Relaxed structures: Cmc21 Zn2PN3(100) on R3m InGaZnO4(11-20)

4 cells of Zn2PN3(100) on 2 of InGaZnO4(11-20), with [001] along [2-201]; the film is strained by −3.7% and −4.6% in the plane and +3.4% along its normal. The learned potential PET-MAD placed the film on the substrate, for up to three pairs of terminations. DFT then relaxed up to 6 Å on each side of the interface, with the rest of the substrate held and the rest of the film rigid, and the same atoms of each slab alone.

The strained slab of Cmc21 Zn2PN3(100) alone (96 N, 32 P and 64 Zn atoms), relaxed in r2SCAN+rVV10:
192
Lattice="-3.822 8.5737 0 -11.4659 0 0 0 0 30.72" pbc="T T F"
N -8.438 0.175 6.701
Zn -5.191 1.144 6.711
N -11.354 1.438 6.702
Zn -9.459 1.803 6.711
N -3.66 2.318 6.702
Zn -11.88 3.287 6.711
N -6.577 3.581 6.702
Zn -4.682 3.946 6.711
N -10.348 4.462 6.702
Zn -7.102 5.431 6.711
N -13.265 5.725 6.702
Zn -11.37 6.09 6.711
N -5.571 6.605 6.701
Zn -13.791 7.574 6.711
N -8.487 7.868 6.702
Zn -6.593 8.233 6.711
P -7.67 0.128 8.11
P -11.829 0.833 8.11
P -2.893 2.271 8.11
P -7.051 2.976 8.11
P -9.582 4.414 8.11
P -13.74 5.12 8.11
P -4.804 6.558 8.11
P -8.962 7.263 8.11
N -2.03 0.833 8.154
N -6.56 1.372 8.155
N -8.718 2.977 8.154
N -1.783 3.516 8.154
N -3.941 5.12 8.154
N -8.471 5.659 8.154
N -10.629 7.264 8.154
N -3.694 7.803 8.154
N -8.487 0.191 9.502
N -11.333 1.487 9.501
N -3.71 2.334 9.502
N -6.555 3.631 9.501
N -10.399 4.478 9.502
N -13.243 5.774 9.501
N -5.621 6.621 9.502
N -8.466 7.918 9.501
Zn -5.291 1.194 9.774
Zn -9.43 1.909 9.773
Zn -11.98 3.337 9.774
Zn -4.652 4.053 9.773
Zn -7.202 5.481 9.774
Zn -11.34 6.196 9.773
Zn -13.89 7.624 9.774
Zn -6.563 8.339 9.773
Zn -7.683 0.124 11.324
Zn -11.817 0.847 11.326
Zn -2.905 2.267 11.324
Zn -7.039 2.991 11.326
Zn -9.594 4.411 11.324
Zn -13.728 5.134 11.326
Zn -4.816 6.554 11.324
Zn -8.95 7.278 11.326
N -2.252 0.416 11.58
N -6.104 1.267 11.581
N -8.941 2.56 11.58
N -12.792 3.41 11.581
N -4.163 4.703 11.58
N -8.014 5.554 11.581
N -10.852 6.847 11.58
N -14.703 7.697 11.581
N -8.945 0.296 12.95
P -5.275 1.206 12.95
N -11.11 1.907 12.952
P -9.441 1.899 12.951
N -4.167 2.439 12.95
P -11.963 3.35 12.95
P -4.664 4.043 12.951
N -6.333 4.05 12.952
N -10.856 4.582 12.95
P -7.186 5.493 12.95
N -13.021 6.194 12.952
P -11.352 6.186 12.951
N -6.078 6.726 12.95
P -13.874 7.637 12.95
N -8.244 8.337 12.952
P -6.575 8.33 12.951
N -2.247 0.411 14.319
N -6.096 1.273 14.321
N -8.936 2.555 14.319
N -12.784 3.416 14.321
N -4.158 4.698 14.319
N -8.007 5.56 14.321
N -10.847 6.842 14.319
N -14.695 7.703 14.321
Zn -7.673 0.127 14.566
Zn -11.813 0.848 14.568
Zn -2.895 2.27 14.566
Zn -7.036 2.991 14.568
Zn -9.584 4.414 14.566
Zn -13.724 5.134 14.568
Zn -4.806 6.557 14.566
Zn -8.947 7.278 14.568
Zn -5.284 1.197 16.149
Zn -9.424 1.919 16.149
Zn -11.972 3.341 16.149
Zn -4.647 4.063 16.149
Zn -7.195 5.484 16.149
Zn -11.335 6.206 16.149
Zn -13.883 7.627 16.149
Zn -6.558 8.35 16.149
N -8.484 0.2 16.393
N -11.325 1.484 16.396
N -3.706 2.343 16.393
N -6.548 3.627 16.396
N -10.395 4.487 16.393
N -13.236 5.771 16.396
N -5.617 6.63 16.393
N -8.459 7.914 16.396
P -7.663 0.135 17.765
P -11.83 0.828 17.765
N -2.033 0.835 17.766
N -6.556 1.367 17.764
P -2.886 2.278 17.765
N -8.722 2.979 17.766
P -7.053 2.971 17.765
N -1.778 3.511 17.764
P -9.574 4.421 17.765
P -13.741 5.114 17.765
N -3.944 5.122 17.766
N -8.467 5.654 17.764
P -4.797 6.565 17.765
N -10.632 7.266 17.766
P -8.964 7.258 17.765
N -3.689 7.798 17.764
N -8.484 0.201 19.135
N -11.324 1.483 19.133
N -3.707 2.345 19.135
N -6.547 3.627 19.133
N -10.395 4.488 19.135
N -13.235 5.77 19.133
N -5.618 6.631 19.135
N -8.458 7.913 19.133
Zn -5.29 1.198 19.39
Zn -9.426 1.924 19.395
Zn -11.978 3.341 19.39
Zn -4.649 4.068 19.395
Zn -7.201 5.485 19.39
Zn -11.337 6.211 19.395
Zn -13.889 7.628 19.39
Zn -6.56 8.354 19.395
Zn -7.676 0.121 20.943
Zn -11.809 0.837 20.944
Zn -2.898 2.264 20.943
Zn -7.031 2.981 20.944
Zn -9.587 4.408 20.943
Zn -13.719 5.124 20.944
Zn -4.809 6.551 20.943
Zn -8.942 7.267 20.944
N -2.245 0.413 21.217
N -6.092 1.257 21.213
N -8.933 2.557 21.217
N -12.78 3.401 21.213
N -4.156 4.7 21.217
N -8.003 5.544 21.213
N -10.844 6.844 21.217
N -14.691 7.687 21.213
N -8.937 0.289 22.566
P -5.276 1.191 22.6
N -11.095 1.893 22.567
P -9.426 1.9 22.602
N -4.159 2.433 22.566
P -11.964 3.334 22.6
N -6.318 4.036 22.567
P -4.649 4.043 22.602
N -10.848 4.576 22.566
P -7.186 5.478 22.6
N -13.006 6.18 22.567
P -11.337 6.187 22.602
N -6.07 6.72 22.566
P -13.875 7.621 22.6
N -8.229 8.323 22.567
P -6.56 8.33 22.602
Zn -7.566 0.068 24
N -2.271 0.361 24.012
Zn -0.378 0.721 23.999
N -6.04 1.242 24.008
Zn -2.789 2.212 24
N -8.959 2.504 24.012
Zn -7.067 2.864 23.999
N -12.728 3.385 24.008
Zn -9.477 4.355 24
N -4.181 4.648 24.012
Zn -2.289 5.007 23.999
N -7.951 5.529 24.008
Zn -4.7 6.498 24
N -10.87 6.791 24.012
Zn -8.978 7.151 23.999
N -14.639 7.672 24.008
